Relaxed structures: Fm-3m Ag(100) on Fm-3m ZrC(100)

5 cells of Ag(100) on 4 of ZrC(100), with [031] along [011]; the film is strained by +3.1% and +3.1% in the plane and −4.3% along its normal. The learned potential PET-MAD placed the film on the substrate, for up to three pairs of terminations. DFT then relaxed up to 6 Å on each side of the interface, with the rest of the substrate held and the rest of the film rigid, and the same atoms of each slab alone.

The interface (Ag30C20Zr20), relaxed in r2SCAN+rVV10:
70
Lattice="6.6543 0 0 0 6.6543 0 0 0 34.56" pbc="T T F"
C 1.662 1.66 6.524
C 4.989 1.66 6.524
C 1.662 4.987 6.524
C 4.989 4.987 6.524
Zr 3.324 3.326 6.6
Zr 6.652 3.326 6.6
Zr 3.324 6.653 6.6
Zr 6.652 6.653 6.6
Zr 1.662 1.665 8.892
Zr 4.989 1.665 8.892
C 3.324 3.325 8.854
C 6.651 3.325 8.854
Zr 1.662 4.992 8.892
Zr 4.989 4.992 8.892
C 3.324 6.652 8.854
C 6.651 6.652 8.854
Zr 0 0 11.213
Zr 3.327 0 11.213
C 1.664 1.664 11.213
C 4.991 1.664 11.213
Zr 0 3.327 11.213
Zr 3.327 3.327 11.213
C 1.664 4.991 11.213
C 4.991 4.991 11.213
Zr 1.661 1.662 13.539
Zr 4.989 1.666 13.539
Zr 1.665 4.987 13.54
Zr 4.994 4.992 13.539
C 0 0 13.591
C 3.327 0 13.579
C 0 3.327 13.593
C 3.328 3.327 13.591
Zr 0 3.326 15.84
Zr 3.328 3.325 15.825
Zr 0 6.653 15.825
Zr 3.327 6.652 15.811
C 1.653 1.651 15.891
C 4.979 1.672 15.891
C 1.675 4.978 15.891
C 5.002 5 15.891
Ag 1.622 1.165 18.117
Ag 4.496 1.701 18.117
Ag 2.155 4.941 18.118
Ag 5.036 5.48 18.119
Ag 6.652 3.319 18.756
Ag 3.324 6.645 20.129
Ag 6.011 1.183 20.314
Ag 2.121 2.673 20.322
Ag 4.51 3.951 20.306
Ag 0.635 5.448 20.315
Ag 1.363 0.685 22.236
Ag 4.022 1.943 22.233
Ag 6.644 3.315 22.164
Ag 2.622 4.684 22.233
Ag 5.277 5.939 22.231
Ag 5.982 1.317 24.151
Ag 1.99 2.648 24.151
Ag 4.651 3.979 24.151
Ag 0.659 5.31 24.151
Ag 3.32 6.641 24.151
Ag 1.321 0.651 26.114
Ag 3.983 1.981 26.114
Ag 6.644 3.312 26.114
Ag 2.652 4.643 26.114
Ag 5.314 5.974 26.114
Ag 5.977 1.317 28.026
Ag 1.984 2.648 28.026
Ag 4.646 3.979 28.026
Ag 0.653 5.31 28.026
Ag 3.315 6.641 28.026

The strained slab of Fm-3m Ag(100) alone (Ag30), relaxed in r2SCAN+rVV10:
30
Lattice="6.6543 0 0 0 6.6543 0 0 0 23.04" pbc="T T F"
Ag 1.319 0.649 6.673
Ag 3.981 1.98 6.673
Ag 6.643 3.311 6.673
Ag 2.65 4.642 6.673
Ag 5.312 5.973 6.673
Ag 5.98 1.314 8.585
Ag 1.987 2.645 8.585
Ag 4.649 3.975 8.585
Ag 0.656 5.306 8.585
Ag 3.318 6.637 8.585
Ag 1.323 0.647 10.547
Ag 3.985 1.978 10.547
Ag 6.647 3.309 10.547
Ag 2.654 4.64 10.547
Ag 5.316 5.971 10.547
Ag 5.983 1.313 12.493
Ag 1.99 2.644 12.493
Ag 4.652 3.975 12.493
Ag 0.659 5.306 12.493
Ag 3.321 6.636 12.493
Ag 1.321 0.647 14.456
Ag 3.983 1.977 14.456
Ag 6.645 3.308 14.456
Ag 2.652 4.639 14.456
Ag 5.314 5.97 14.456
Ag 5.977 1.313 16.367
Ag 1.985 2.644 16.367
Ag 4.646 3.975 16.367
Ag 0.654 5.306 16.367
Ag 3.315 6.637 16.367
